Relaxed structures from a DFT study of La in place of Hf at the 180° domain wall on (110) in polar orthorhombic (Pca21) Hf0.5Zr0.5O2

They can include metastable forms and reference structures, such as a clean host or a free molecule. Learned potentials proposed many of the starting structures, and made any amorphous part.

The defect with the wall at one place (Hf35LaO144Zr36, charge -1), relaxed in r2SCAN+rVV10:
216
Lattice="10.1258 0 0 5.0629 7.2776 0 0.0004 -2.2373 32.5797" pbc="T T T"
O 2.195 2.002 0.059
O 7.257 2.002 0.058
Zr 7.644 3.931 0.726
Zr 12.707 3.931 0.728
Zr 2.394 0.141 0.843
Zr 7.456 0.141 0.842
O 4.558 2.891 1.041
O 9.62 2.891 1.041
O 6.283 5.617 1.032
O 11.346 5.617 1.032
O 8.823 5.653 1.134
O 13.886 5.653 1.133
O 3.727 0.574 2.466
O 8.79 0.574 2.466
O 6.971 3.263 2.53
O 12.034 3.263 2.531
O 1.186 0.599 2.642
O 6.249 0.599 2.642
Hf 5.013 6.086 2.752
Hf 10.076 6.086 2.752
Hf 5.039 2.305 2.905
Hf 10.102 2.305 2.905
O 4.419 4.247 3.413
O 9.483 4.247 3.414
O 6.911 5.75 3.756
O 11.974 5.75 3.756
Zr 2.498 0.449 4.33
Zr 7.561 0.449 4.329
Zr 7.574 3.959 4.449
Zr 12.636 3.959 4.449
O 3.779 2.115 4.632
O 8.842 2.115 4.632
O 6.298 2.229 4.713
O 11.361 2.229 4.714
O 9.416 6.655 4.665
O 14.479 6.656 4.665
O 3.78 4.306 6.117
O 8.843 4.306 6.117
O 1.813 -0.167 6.157
O 6.876 -0.167 6.157
O 6.293 4.426 6.192
O 11.357 4.426 6.192
Hf 5.043 2.587 6.377
Hf 10.106 2.587 6.377
Hf 5.028 6.09 6.505
Hf 10.091 6.09 6.505
O 4.395 0.777 7.026
O 9.458 0.777 7.027
O 6.942 2.28 7.366
O 12.005 2.28 7.366
Zr 7.565 4.232 7.926
Zr 12.629 4.232 7.927
Zr 2.476 0.459 8.076
Zr 7.54 0.458 8.076
O 8.793 5.941 8.18
O 13.856 5.941 8.181
O 4.462 3.235 8.289
O 9.525 3.235 8.29
O 6.242 5.961 8.373
O 11.305 5.96 8.372
O 1.214 0.887 9.696
O 6.276 0.886 9.695
O 3.766 0.934 9.798
O 8.829 0.935 9.8
O 7.091 3.592 9.776
O 12.153 3.59 9.777
Hf 9.977 6.406 9.977
Hf 15.04 6.407 9.98
Hf 5.119 2.608 10.108
Hf 10.182 2.607 10.11
O 4.752 4.534 10.721
O 9.818 4.533 10.723
O 12.985 6.126 10.849
O 7.926 6.126 10.852
Zr 2.473 0.775 11.546
Zr 7.533 0.776 11.546
Zr 7.728 4.266 11.661
Zr 12.788 4.267 11.662
O 0.505 -0.266 11.839
O 5.563 -0.269 11.836
O 3.833 2.464 11.83
O 8.898 2.464 11.834
O 6.357 2.504 11.923
O 11.419 2.501 11.93
O 3.159 0.108 13.328
O 8.232 0.102 13.318
O 6.396 4.697 13.258
O 11.457 4.696 13.268
O 8.936 4.722 13.447
O 13.998 4.72 13.439
Hf 5.114 2.928 13.57
Hf 10.178 2.932 13.572
Hf 5.089 -0.853 13.715
Hf 10.158 -0.86 13.718
O 5.725 1.085 14.183
O 10.774 1.087 14.209
O 3.222 2.584 14.553
O 8.287 2.596 14.556
Zr 7.627 4.566 15.16
Zr 12.707 4.557 15.159
Zr 2.559 0.803 15.272
Zr 7.646 0.804 15.254
O 1.297 -1.038 15.427
O 6.364 -1.04 15.427
O 3.83 -0.919 15.517
O 8.906 -0.935 15.518
O 5.756 3.521 15.458
O 10.851 3.489 15.472
O 6.382 1.23 16.829
O 11.427 1.121 16.931
O 3.85 1.244 17.024
O 8.928 1.256 17.011
O 13.39 3.936 16.958
O 8.338 3.979 16.961
Hf 5.134 -0.551 17.155
Hf 10.16 -0.592 17.2
Hf 5.123 2.921 17.333
Hf 10.175 2.943 17.334
O 5.799 4.882 17.798
O 10.854 4.895 17.829
O 8.337 -0.92 18.223
O 3.358 -0.899 18.342
Zr 2.538 1.063 18.772
Zr 7.686 1.071 18.758
O 5.892 0.124 18.909
Zr 7.631 4.566 18.938
Zr 12.706 4.557 18.924
O 11.416 2.721 19.018
O 6.385 2.77 19.036
O 10.792 -0.001 19.115
O 8.926 2.85 19.147
O 3.859 2.841 19.173
O 8.282 0.46 20.612
O 11.479 4.712 20.611
O 6.319 4.942 20.592
O 2.953 0.54 20.651
O 8.78 4.857 20.73
O 13.943 5.054 20.701
La 5.076 -0.565 20.864
Hf 5.092 3.237 20.869
Hf 10.114 3.155 20.884
Hf 10.154 -0.558 20.988
O 5.883 1.546 21.52
O 10.729 1.378 21.558
O 3.297 2.879 21.954
O 8.339 2.862 22.021
Zr 7.587 4.843 22.482
Zr 12.683 4.838 22.456
Zr 2.513 1.1 22.604
Zr 7.625 1.076 22.602
O 1.249 -0.747 22.738
O 8.904 -0.647 22.822
O 5.729 3.848 22.821
O 10.832 3.77 22.826
O 6.397 -0.761 22.896
O 3.737 -0.626 22.93
O 11.389 1.419 24.283
O 6.334 1.467 24.275
O 8.278 4.245 24.307
O 13.342 4.253 24.297
O 3.817 1.547 24.397
O 8.885 1.526 24.402
Hf 5.08 -0.286 24.499
Hf 10.133 -0.297 24.5
Hf 5.071 3.228 24.639
Hf 10.128 3.225 24.64
O 5.742 5.18 25.16
O 10.762 5.164 25.191
O 3.224 -0.596 25.602
O 8.286 -0.604 25.561
Zr 2.544 1.357 26.099
Zr 7.602 1.365 26.095
Zr 7.608 4.882 26.217
Zr 12.654 4.881 26.207
O 6.317 3.041 26.383
O 11.382 3.031 26.377
O 5.764 0.284 26.454
O 10.815 0.281 26.456
O 8.864 3.143 26.494
O 3.803 3.155 26.485
O 3.241 0.762 27.948
O 8.296 0.753 27.942
O 6.334 5.215 27.898
O 11.397 5.212 27.899
O 8.884 5.34 27.983
O 13.943 5.342 27.972
Hf 5.065 3.504 28.131
Hf 10.129 3.501 28.133
Hf 5.081 -0.268 28.268
Hf 10.142 -0.27 28.269
O 5.723 1.701 28.805
O 10.785 1.7 28.807
O 8.241 3.198 29.156
O 13.303 3.2 29.154
Zr 7.607 5.149 29.694
Zr 12.671 5.149 29.691
Zr 2.57 1.377 29.84
Zr 7.633 1.376 29.837
O 1.313 -0.419 29.962
O 6.374 -0.42 29.96
O 5.652 4.15 30.067
O 10.717 4.147 30.069
O 3.861 -0.402 30.162
O 8.924 -0.403 30.161
O 3.834 1.803 31.48
O 8.897 1.801 31.479
O 6.343 1.848 31.579
O 11.406 1.848 31.582
O 8.085 4.503 31.558
O 13.149 4.504 31.557
Hf 5.196 0.044 31.743
Hf 10.258 0.044 31.743
Hf 4.995 3.526 31.87
Hf 10.058 3.525 31.871
O 0.299 -1.828 32.508
O 5.362 -1.828 32.508

The defect with the wall at one place (Hf35LaO144Zr36, charge -1), relaxed in r2SCAN+rVV10:
216
Lattice="10.1258 0 0 5.0629 7.2776 0 0.0004 -2.2373 32.5797" pbc="T T T"
O 2.248 2.014 0.008
O 7.315 2.014 0.005
Zr 7.705 3.942 0.701
Zr 12.765 3.941 0.702
Zr 2.447 0.154 0.817
Zr 7.513 0.156 0.817
O 4.608 2.9 0.995
O 9.675 2.897 0.992
O 6.341 5.63 0.99
O 11.405 5.63 0.986
O 8.882 5.67 1.079
O 13.945 5.667 1.086
O 3.78 0.586 2.414
O 8.844 0.585 2.423
O 7.006 3.268 2.473
O 12.08 3.274 2.484
O 1.24 0.611 2.603
O 6.303 0.609 2.595
Hf 5.061 6.098 2.728
Hf 10.124 6.094 2.726
Hf 5.08 2.306 2.873
Hf 10.15 2.314 2.871
O 9.513 4.252 3.338
O 4.465 4.254 3.365
O 6.952 5.763 3.712
O 12.016 5.751 3.708
Zr 7.595 0.445 4.314
Zr 2.548 0.455 4.315
Zr 7.593 3.97 4.41
Zr 12.68 3.969 4.427
O 3.816 2.128 4.582
O 8.874 2.127 4.583
O 9.483 6.688 4.613
O 14.513 6.655 4.627
O 6.333 2.232 4.673
O 11.409 2.248 4.672
O 8.857 4.397 5.985
O 6.912 -0.175 6.114
O 1.837 -0.132 6.117
O 3.812 4.288 6.087
O 6.31 4.423 6.167
O 11.389 4.411 6.18
Hf 10.105 2.616 6.311
Hf 5.079 2.575 6.356
Hf 5.064 6.11 6.489
Hf 10.116 6.088 6.489
O 4.375 0.771 6.954
O 9.448 0.785 6.984
O 6.9 2.247 7.378
O 11.88 2.268 7.498
Zr 7.553 4.237 7.913
Zr 12.7 4.23 7.928
Zr 7.595 0.447 8.08
Zr 2.545 0.455 8.094
O 9.345 3.289 8.065
O 8.854 5.936 8.192
O 13.948 5.888 8.173
O 4.446 3.166 8.27
O 6.312 6.017 8.303
O 11.379 6.009 8.329
O 3.857 0.831 9.748
O 8.823 0.6 9.766
O 6.955 3.627 9.768
O 12.285 3.706 9.807
O 1.396 0.747 9.887
O 6.359 0.944 9.857
La 10.163 2.601 10.02
Hf 5.125 6.322 10.04
Hf 10.147 6.404 10.024
Hf 5.085 2.609 10.143
O 4.508 4.545 10.713
O 9.355 4.713 10.677
O 11.941 6.045 11.11
O 6.899 6.028 11.177
Zr 2.588 0.732 11.639
Zr 7.618 0.727 11.612
Zr 7.612 4.243 11.758
Zr 12.725 4.267 11.76
O 3.863 2.42 11.894
O 4.446 -0.263 11.977
O 9.468 -0.341 11.982
O 6.334 2.521 11.978
O 8.841 2.406 12.052
O 11.5 2.541 12.085
O 3.848 4.586 13.439
O 8.903 4.633 13.431
O 1.895 0.134 13.463
O 6.958 0.142 13.453
O 6.352 4.692 13.558
O 11.42 4.713 13.554
Hf 5.104 2.869 13.657
Hf 10.157 2.881 13.656
Hf 0.046 -0.886 13.797
Hf 5.103 -0.883 13.795
O 4.431 1.068 14.316
O 9.537 1.053 14.347
O 6.95 2.562 14.718
O 12.013 2.57 14.758
Zr 7.634 4.531 15.252
Zr 12.693 4.523 15.255
Zr 2.566 0.771 15.373
Zr 7.645 0.769 15.363
O 8.919 6.207 15.54
O 13.98 6.197 15.533
O 1.309 -0.968 15.65
O 6.371 -0.956 15.641
O 4.421 3.447 15.613
O 9.473 3.449 15.611
O 3.839 1.103 17.055
O 8.902 1.099 17.055
O 6.355 1.23 17.129
O 11.414 1.228 17.14
O 6.939 3.919 17.098
O 11.995 3.928 17.104
Hf 5.108 -0.608 17.288
Hf 10.169 -0.611 17.29
Hf 5.093 2.896 17.425
Hf 10.155 2.897 17.424
O 4.451 4.865 17.963
O 9.513 4.867 17.962
O 1.932 -0.914 18.312
O 6.996 -0.912 18.311
Zr 7.628 1.037 18.847
Zr 2.566 1.037 18.85
Zr 7.602 4.542 18.994
Zr 12.665 4.543 18.997
O 3.797 2.746 19.119
O 8.861 2.745 19.117
O 4.521 0.038 19.224
O 9.581 0.035 19.225
O 6.312 2.762 19.318
O 11.374 2.764 19.319
O 6.339 4.967 20.636
O 11.402 4.968 20.636
O 2.087 0.391 20.714
O 7.15 0.392 20.713
O 8.892 5.013 20.736
O 13.955 5.013 20.738
Hf 4.977 3.209 20.899
Hf 10.04 3.209 20.899
Hf 5.178 -0.586 21.027
Hf 10.241 -0.587 21.027
O 4.81 1.338 21.665
O 9.873 1.338 21.664
O 7.978 2.93 21.794
O 13.041 2.93 21.795
Zr 7.591 4.86 22.462
Zr 12.654 4.86 22.464
Zr 2.716 1.069 22.58
Zr 7.779 1.069 22.578
O 3.89 -0.733 22.768
O 8.953 -0.733 22.768
O 5.616 3.819 22.777
O 10.678 3.819 22.777
O 1.349 -0.697 22.87
O 6.412 -0.697 22.869
O 6.446 1.502 24.202
O 11.508 1.502 24.202
O 8.264 4.191 24.266
O 13.328 4.191 24.267
O 3.924 1.527 24.378
O 8.987 1.527 24.378
Hf 5.16 -0.264 24.488
Hf 10.222 -0.264 24.488
Hf 5.134 3.233 24.642
Hf 10.197 3.233 24.641
O 5.753 5.175 25.15
O 10.817 5.175 25.149
O 3.262 -0.6 25.491
O 8.325 -0.6 25.492
Zr 2.612 1.377 26.066
Zr 7.675 1.377 26.066
Zr 7.663 4.888 26.184
Zr 12.726 4.887 26.185
O 5.82 0.306 26.401
O 10.883 0.306 26.401
O 6.394 3.043 26.368
O 11.457 3.043 26.368
O 3.875 3.157 26.45
O 8.938 3.157 26.449
O 3.298 0.761 27.892
O 8.361 0.761 27.892
O 6.393 5.234 27.853
O 11.457 5.234 27.853
O 8.943 5.354 27.927
O 14.006 5.354 27.927
Hf 5.131 3.514 28.113
Hf 10.194 3.514 28.112
Hf 5.146 -0.26 28.241
Hf 10.208 -0.26 28.241
O 5.779 1.705 28.763
O 10.842 1.705 28.762
O 8.295 3.208 29.102
O 13.358 3.208 29.102
Zr 7.672 5.16 29.662
Zr 12.734 5.16 29.663
Zr 2.635 1.387 29.812
Zr 7.698 1.387 29.812
O 1.382 -0.409 29.916
O 6.444 -0.408 29.917
O 5.712 4.163 30.026
O 10.775 4.163 30.024
O 3.933 -0.389 30.109
O 8.995 -0.39 30.108
O 3.898 1.815 31.431
O 8.962 1.815 31.43
O 6.41 1.863 31.536
O 11.472 1.862 31.534
O 8.146 4.521 31.511
O 13.21 4.518 31.512
Hf 5.261 0.058 31.715
Hf 10.324 0.057 31.712
Hf 5.056 3.536 31.845
Hf 10.119 3.537 31.844
O 0.357 -1.816 32.459
O 5.423 -1.815 32.456

The defect with the wall at one place (Hf35LaO144Zr36, charge -1), relaxed in r2SCAN+rVV10:
216
Lattice="10.1258 0 0 5.0629 7.2776 0 0.0004 -2.2373 32.5797" pbc="T T T"
O 2.205 2.003 0.046
O 7.268 2.002 0.046
Zr 7.657 3.932 0.721
Zr 12.719 3.932 0.722
Zr 2.406 0.142 0.837
Zr 7.468 0.142 0.837
O 4.568 2.892 1.029
O 9.631 2.892 1.029
O 6.296 5.618 1.02
O 11.358 5.618 1.02
O 8.836 5.655 1.12
O 13.899 5.655 1.12
O 3.739 0.575 2.453
O 8.802 0.575 2.453
O 6.98 3.264 2.518
O 12.043 3.264 2.518
O 1.198 0.6 2.629
O 6.261 0.6 2.629
Hf 5.024 6.086 2.746
Hf 10.087 6.087 2.746
Hf 5.049 2.304 2.898
Hf 10.112 2.304 2.899
O 4.428 4.247 3.398
O 9.491 4.247 3.398
O 11.985 5.75 3.742
O 6.922 5.75 3.742
Zr 2.507 0.448 4.325
Zr 7.571 0.449 4.325
Zr 7.583 3.96 4.442
Zr 12.645 3.96 4.443
O 3.788 2.116 4.619
O 8.851 2.116 4.619
O 6.307 2.23 4.699
O 11.369 2.23 4.7
O 9.427 6.656 4.653
O 14.49 6.657 4.653
O 1.822 -0.167 6.145
O 6.884 -0.166 6.144
O 3.79 4.308 6.103
O 8.854 4.308 6.103
O 6.303 4.428 6.179
O 11.366 4.428 6.181
Hf 5.052 2.586 6.369
Hf 10.116 2.586 6.372
Hf 5.037 6.091 6.5
Hf 10.1 6.091 6.501
O 4.402 0.778 7.013
O 9.464 0.777 7.012
O 6.948 2.279 7.353
O 12.012 2.279 7.352
Zr 7.574 4.235 7.916
Zr 12.636 4.233 7.919
Zr 2.485 0.459 8.075
Zr 7.546 0.46 8.074
O 8.801 5.943 8.173
O 13.862 5.943 8.169
O 4.467 3.234 8.273
O 9.529 3.232 8.278
O 6.248 5.965 8.361
O 11.311 5.965 8.361
O 1.222 0.887 9.686
O 6.285 0.887 9.691
O 3.773 0.938 9.789
O 8.834 0.934 9.786
O 7.088 3.598 9.756
O 12.156 3.587 9.759
Hf 9.989 6.416 9.978
Hf 15.045 6.41 9.976
Hf 5.121 2.608 10.096
Hf 10.191 2.603 10.103
O 4.742 4.532 10.697
O 9.833 4.537 10.703
O 7.936 6.14 10.839
O 12.981 6.129 10.836
Zr 2.472 0.773 11.556
Zr 7.549 0.766 11.555
Zr 7.744 4.275 11.635
Zr 12.783 4.269 11.649
O 5.571 -0.258 11.844
O 0.479 -0.236 11.832
O 3.824 2.466 11.814
O 8.902 2.457 11.82
O 6.366 2.497 11.906
O 11.422 2.501 11.919
O 6.419 4.781 13.145
O 3.179 0.133 13.344
O 8.219 0.081 13.34
O 11.457 4.679 13.258
O 8.954 4.722 13.416
O 14 4.707 13.415
Hf 5.125 2.945 13.519
Hf 10.163 2.912 13.57
Hf 10.165 -0.87 13.723
Hf 5.092 -0.841 13.73
O 5.731 1.106 14.241
O 10.795 1.082 14.202
O 8.3 2.56 14.559
O 3.31 2.583 14.674
Zr 7.675 4.566 15.124
Zr 12.655 4.561 15.135
O 5.865 3.646 15.249
Zr 2.545 0.777 15.309
Zr 7.628 0.767 15.293
O 1.31 -1.022 15.433
O 11.4 6.205 15.422
O 8.908 -0.954 15.549
O 3.846 -0.941 15.526
O 10.782 3.497 15.465
O 6.41 0.932 16.986
O 11.373 1.162 16.967
O 8.263 3.938 16.971
O 13.064 4.018 17.011
O 3.71 1.073 17.094
O 8.874 1.264 17.064
Hf 10.149 -0.55 17.237
La 5.073 2.926 17.221
Hf 5.047 -0.629 17.252
Hf 10.147 2.931 17.353
O 10.713 4.863 17.925
O 5.865 5.03 17.896
O 8.349 -0.912 18.319
O 3.262 -0.927 18.383
Zr 2.521 1.056 18.849
Zr 7.616 1.05 18.823
Zr 7.617 4.566 18.966
Zr 12.633 4.588 18.966
O 11.37 2.741 19.105
O 5.762 -0.021 19.194
O 10.785 0.06 19.188
O 8.9 2.843 19.183
O 6.392 2.726 19.259
O 3.735 2.864 19.289
O 11.384 4.909 20.644
O 6.328 4.956 20.637
O 3.213 0.456 20.675
O 8.275 0.463 20.665
O 8.881 5.014 20.769
O 13.939 5.035 20.765
Hf 5.077 3.203 20.863
Hf 10.132 3.191 20.865
Hf 5.061 -0.564 21.008
Hf 10.13 -0.559 21.004
O 10.807 1.39 21.526
O 5.702 1.374 21.557
O 8.292 2.879 21.93
O 3.23 2.886 21.97
Zr 12.667 4.847 22.463
Zr 7.598 4.854 22.46
Zr 2.542 1.097 22.587
Zr 7.589 1.096 22.576
O 6.319 -0.758 22.741
O 1.254 -0.748 22.747
O 5.767 3.763 22.813
O 10.819 3.761 22.816
O 3.801 -0.635 22.867
O 8.866 -0.623 22.858
O 6.337 1.42 24.276
O 11.399 1.423 24.275
O 8.297 4.253 24.288
O 13.367 4.263 24.294
O 3.821 1.543 24.384
O 8.88 1.546 24.374
Hf 5.077 -0.289 24.5
Hf 10.138 -0.286 24.497
Hf 5.077 3.223 24.632
Hf 10.139 3.221 24.633
O 5.75 5.178 25.139
O 10.812 5.177 25.14
O 3.234 -0.599 25.564
O 8.296 -0.596 25.562
Zr 2.548 1.361 26.092
Zr 7.612 1.361 26.089
Zr 7.612 4.878 26.202
Zr 12.675 4.88 26.205
O 5.764 0.28 26.448
O 10.825 0.282 26.447
O 6.329 3.039 26.363
O 11.393 3.04 26.366
O 3.812 3.149 26.479
O 8.875 3.147 26.479
O 3.246 0.756 27.933
O 8.309 0.756 27.932
O 6.342 5.212 27.882
O 11.404 5.213 27.884
O 8.891 5.341 27.964
O 13.954 5.342 27.964
Hf 5.075 3.501 28.128
Hf 10.138 3.502 28.128
Hf 5.09 -0.272 28.265
Hf 10.152 -0.271 28.265
O 5.734 1.7 28.793
O 10.797 1.7 28.793
O 8.249 3.198 29.141
O 13.312 3.198 29.141
Zr 7.617 5.148 29.685
Zr 12.68 5.148 29.686
Zr 2.582 1.376 29.834
Zr 7.645 1.376 29.833
O 1.325 -0.42 29.95
O 6.388 -0.42 29.95
O 3.874 -0.402 30.15
O 8.936 -0.402 30.15
O 5.662 4.15 30.056
O 10.726 4.149 30.056
O 3.847 1.803 31.467
O 8.91 1.803 31.466
O 8.097 4.505 31.545
O 13.16 4.505 31.545
O 6.356 1.849 31.569
O 11.419 1.849 31.569
Hf 5.208 0.045 31.738
Hf 10.271 0.045 31.738
Hf 5.007 3.526 31.865
Hf 10.07 3.526 31.865
O 0.31 -1.827 32.494
O 5.373 -1.827 32.495

The defect with the wall at one place (Hf35LaO144Zr36, charge -1), relaxed in r2SCAN+rVV10:
216
Lattice="10.1258 0 0 5.0629 7.2776 0 0.0004 -2.2373 32.5797" pbc="T T T"
O 2.208 2.003 0.047
O 7.272 2.003 0.046
Zr 7.659 3.931 0.724
Zr 12.721 3.931 0.725
Zr 2.408 0.142 0.838
Zr 7.471 0.142 0.838
O 4.572 2.893 1.03
O 9.636 2.893 1.03
O 6.298 5.618 1.02
O 11.361 5.618 1.02
O 8.838 5.654 1.119
O 13.901 5.654 1.119
O 3.744 0.575 2.449
O 8.807 0.575 2.449
O 6.982 3.263 2.521
O 12.045 3.263 2.522
O 1.201 0.599 2.633
O 6.264 0.598 2.633
Hf 5.026 6.085 2.746
Hf 10.088 6.085 2.747
Hf 5.051 2.305 2.899
Hf 10.115 2.305 2.9
O 4.424 4.245 3.4
O 9.486 4.245 3.399
O 6.916 5.743 3.745
O 11.977 5.742 3.748
Zr 2.511 0.448 4.325
Zr 7.574 0.448 4.325
Zr 7.584 3.961 4.448
Zr 12.646 3.962 4.451
O 3.787 2.116 4.619
O 8.851 2.117 4.62
O 9.424 6.646 4.649
O 14.486 6.648 4.647
O 6.306 2.238 4.707
O 11.368 2.24 4.709
O 1.819 -0.156 6.126
O 6.883 -0.158 6.128
O 3.789 4.304 6.115
O 8.853 4.304 6.117
O 6.304 4.417 6.212
O 11.368 4.418 6.221
Hf 5.042 2.582 6.371
Hf 10.106 2.583 6.375
Hf 5.038 6.091 6.5
Hf 10.103 6.092 6.502
O 4.372 0.764 6.981
O 9.436 0.764 6.982
O 6.896 2.268 7.393
O 11.961 2.269 7.394
Zr 7.57 4.232 7.946
Zr 12.635 4.23 7.958
Zr 2.506 0.468 8.077
Zr 7.572 0.469 8.076
O 8.845 5.911 8.214
O 13.907 5.912 8.21
O 4.364 3.155 8.286
O 9.423 3.152 8.295
O 6.295 6.021 8.304
O 11.359 6.022 8.318
O 3.79 0.815 9.724
O 8.85 0.798 9.732
O 1.236 0.945 9.801
O 6.306 0.935 9.808
O 6.874 3.629 9.76
O 11.941 3.622 9.771
Hf 5.059 6.367 10.003
Hf 10.113 6.382 10.002
Hf 5.033 2.596 10.124
Hf 10.101 2.592 10.131
O 4.388 4.566 10.618
O 9.477 4.571 10.633
O 6.988 6.085 10.92
O 12.006 6.067 10.976
Zr 2.502 0.737 11.561
Zr 7.579 0.728 11.561
Zr 12.591 4.247 11.704
Zr 7.56 4.255 11.667
O 8.795 2.449 11.795
O 3.726 2.457 11.788
O 9.557 -0.259 11.91
O 4.477 -0.239 11.919
O 6.255 2.457 11.976
O 11.303 2.469 12.002
O 6.297 4.74 13.187
O 11.316 4.663 13.321
O 2.046 0.106 13.402
O 7.101 0.057 13.399
O 8.826 4.71 13.418
O 13.872 4.729 13.378
Hf 4.93 2.93 13.556
Hf 9.954 2.902 13.614
Hf 0.048 -0.913 13.76
Hf 5.111 -0.877 13.755
O 9.785 1.023 14.34
O 4.842 1.087 14.411
O 2.88 2.625 14.503
O 7.871 2.617 14.501
Zr 12.565 4.548 15.162
Zr 7.53 4.57 15.157
Zr 7.709 0.729 15.3
Zr 2.635 0.772 15.331
O 5.529 3.817 15.265
O 8.879 -1.053 15.5
O 3.816 -1.028 15.46
O 10.558 3.511 15.473
O 6.313 -1.052 15.553
O 1.289 -0.942 15.562
O 11.42 1.218 16.938
O 6.46 0.984 16.958
O 8.131 3.879 16.981
O 12.964 3.908 17.012
O 3.763 1.061 17.106
O 8.916 1.241 17.098
Hf 5.07 -0.616 17.245
Hf 10.165 -0.54 17.241
La 5.106 2.928 17.268
Hf 10.139 2.93 17.379
O 10.652 4.86 17.964
O 5.812 5.034 17.968
O 3.229 -0.926 18.346
O 8.313 -0.931 18.28
Zr 2.531 1.066 18.842
Zr 7.628 1.054 18.823
Zr 7.615 4.576 18.973
Zr 12.623 4.58 18.962
O 11.374 2.738 19.138
O 5.755 -0.003 19.17
O 10.779 0.084 19.174
O 8.901 2.845 19.19
O 6.408 2.722 19.3
O 3.743 2.863 19.294
O 11.389 4.922 20.643
O 6.334 4.969 20.65
O 3.21 0.452 20.667
O 8.273 0.453 20.66
O 8.886 5.02 20.767
O 13.944 5.037 20.76
Hf 5.083 3.21 20.872
Hf 10.136 3.196 20.869
Hf 5.067 -0.557 21.002
Hf 10.137 -0.555 21.002
O 10.803 1.388 21.535
O 5.698 1.372 21.562
O 8.294 2.88 21.93
O 3.23 2.888 21.969
Zr 7.606 4.859 22.461
Zr 12.673 4.853 22.46
Zr 2.546 1.099 22.586
Zr 7.593 1.098 22.576
O 6.325 -0.756 22.741
O 1.261 -0.745 22.752
O 5.772 3.765 22.817
O 10.824 3.766 22.815
O 3.809 -0.631 22.86
O 8.874 -0.62 22.854
O 6.343 1.421 24.275
O 11.405 1.427 24.275
O 8.303 4.256 24.289
O 13.373 4.267 24.293
O 3.826 1.545 24.383
O 8.886 1.548 24.373
Hf 5.082 -0.287 24.498
Hf 10.144 -0.283 24.497
Hf 5.081 3.225 24.635
Hf 10.144 3.224 24.633
O 5.754 5.181 25.14
O 10.817 5.179 25.14
O 3.238 -0.597 25.561
O 8.301 -0.594 25.561
Zr 2.553 1.363 26.092
Zr 7.617 1.363 26.089
Zr 7.616 4.881 26.202
Zr 12.68 4.882 26.204
O 5.768 0.283 26.447
O 10.829 0.285 26.447
O 6.334 3.04 26.364
O 11.398 3.042 26.366
O 8.88 3.149 26.478
O 3.817 3.15 26.479
O 3.249 0.757 27.933
O 8.312 0.757 27.932
O 6.345 5.214 27.883
O 11.408 5.214 27.884
O 8.895 5.342 27.963
O 13.957 5.343 27.963
Hf 5.079 3.503 28.129
Hf 10.142 3.503 28.128
Hf 5.094 -0.27 28.265
Hf 10.156 -0.269 28.265
O 5.737 1.701 28.793
O 10.8 1.701 28.793
O 8.253 3.199 29.141
O 13.316 3.199 29.141
Zr 7.621 5.149 29.685
Zr 12.684 5.149 29.686
Zr 2.585 1.377 29.835
Zr 7.648 1.377 29.834
O 1.328 -0.419 29.95
O 6.391 -0.419 29.95
O 3.877 -0.401 30.149
O 8.94 -0.401 30.149
O 10.729 4.15 30.056
O 5.666 4.15 30.056
O 3.849 1.803 31.468
O 8.912 1.803 31.467
O 8.101 4.506 31.545
O 13.163 4.505 31.545
O 6.359 1.849 31.569
O 11.422 1.849 31.569
Hf 5.211 0.045 31.738
Hf 10.274 0.045 31.738
Hf 5.01 3.525 31.865
Hf 10.073 3.525 31.866
O 0.314 -1.827 32.494
O 5.378 -1.827 32.494
